Relaxed crystal structures

CsNdHgSe3 (Cmcm), relaxed in r2SCAN:
{"group": "Cmcm", "cell": {"a": 4.376, "b": 16.096, "c": 11.356}, "sites": [["Cs", "4c", 0, 0.2568, 0.25], ["Nd", "4a", 0, 0, 0], ["Hg", "4c", 0, 0.5451, 0.25], ["Se", "4c", 0, 0.9393, 0.25], ["Se", "8f", 0, 0.3772, 0.5483]]}

CsK3AuSb (Cmcm), relaxed in r2SCAN:
{"group": "Cmcm", "cell": {"a": 5.979, "b": 18.385, "c": 8.385}, "sites": [["K", "4a", 0, 0, 0], ["K", "8f", 0, 0.3556, -0.0289], ["Sb", "4c", 0, 0.1741, 0.25], ["Au", "4c", 0, 0.4801, 0.25], ["Cs", "4c", 0, 0.8169, 0.25]]}

Cs4AuSb (Cmcm), relaxed in r2SCAN:
{"group": "Cmcm", "cell": {"a": 6.321, "b": 20.33, "c": 8.809}, "sites": [["Cs", "4a", 0, 0, 0], ["Cs", "8f", 0, 0.3571, -0.0188], ["Sb", "4c", 0, 0.1848, 0.25], ["Au", "4c", 0, 0.4865, 0.25], ["Cs", "4c", 0, 0.8041, 0.25]]}

CsRb3AuSb (Cmcm), relaxed in r2SCAN:
{"group": "Cmcm", "cell": {"a": 6.172, "b": 19.18, "c": 8.632}, "sites": [["Rb", "4a", 0, 0, 0], ["Rb", "8f", 0, 0.3551, -0.0252], ["Sb", "4c", 0, 0.1803, 0.25], ["Au", "4c", 0, 0.4818, 0.25], ["Cs", "4c", 0, 0.8125, 0.25]]}

CsRb3AgSb (Cmcm), relaxed in r2SCAN:
{"group": "Cmcm", "cell": {"a": 6.244, "b": 19.541, "c": 8.702}, "sites": [["Rb", "4a", 0, 0, 0], ["Rb", "8f", 0, 0.35, -0.0249], ["Sb", "4c", 0, 0.1809, 0.25], ["Ag", "4c", 0, 0.4831, 0.25], ["Cs", "4c", 0, 0.8132, 0.25]]}

CsK3AuBi (Cmcm), relaxed in r2SCAN:
{"group": "Cmcm", "cell": {"a": 6.064, "b": 18.591, "c": 8.481}, "sites": [["K", "4a", 0, 0, 0], ["K", "8f", 0, 0.3583, -0.0286], ["Bi", "4c", 0, 0.1733, 0.25], ["Au", "4c", 0, 0.4801, 0.25], ["Cs", "4c", 0, 0.8159, 0.25]]}

Cs3NaSe2 (Cmcm), relaxed in r2SCAN:
{"group": "Cmcm", "cell": {"a": 6.072, "b": 17.442, "c": 10.295}, "sites": [["Se", "4a", 0, 0, 0], ["Se", "4c", 0, 0.2516, 0.25], ["Na", "4c", 0, 0.0845, 0.25], ["Cs", "4c", 0, 0.4592, 0.25], ["Cs", "8f", 0, 0.1946, -0.0712]]}
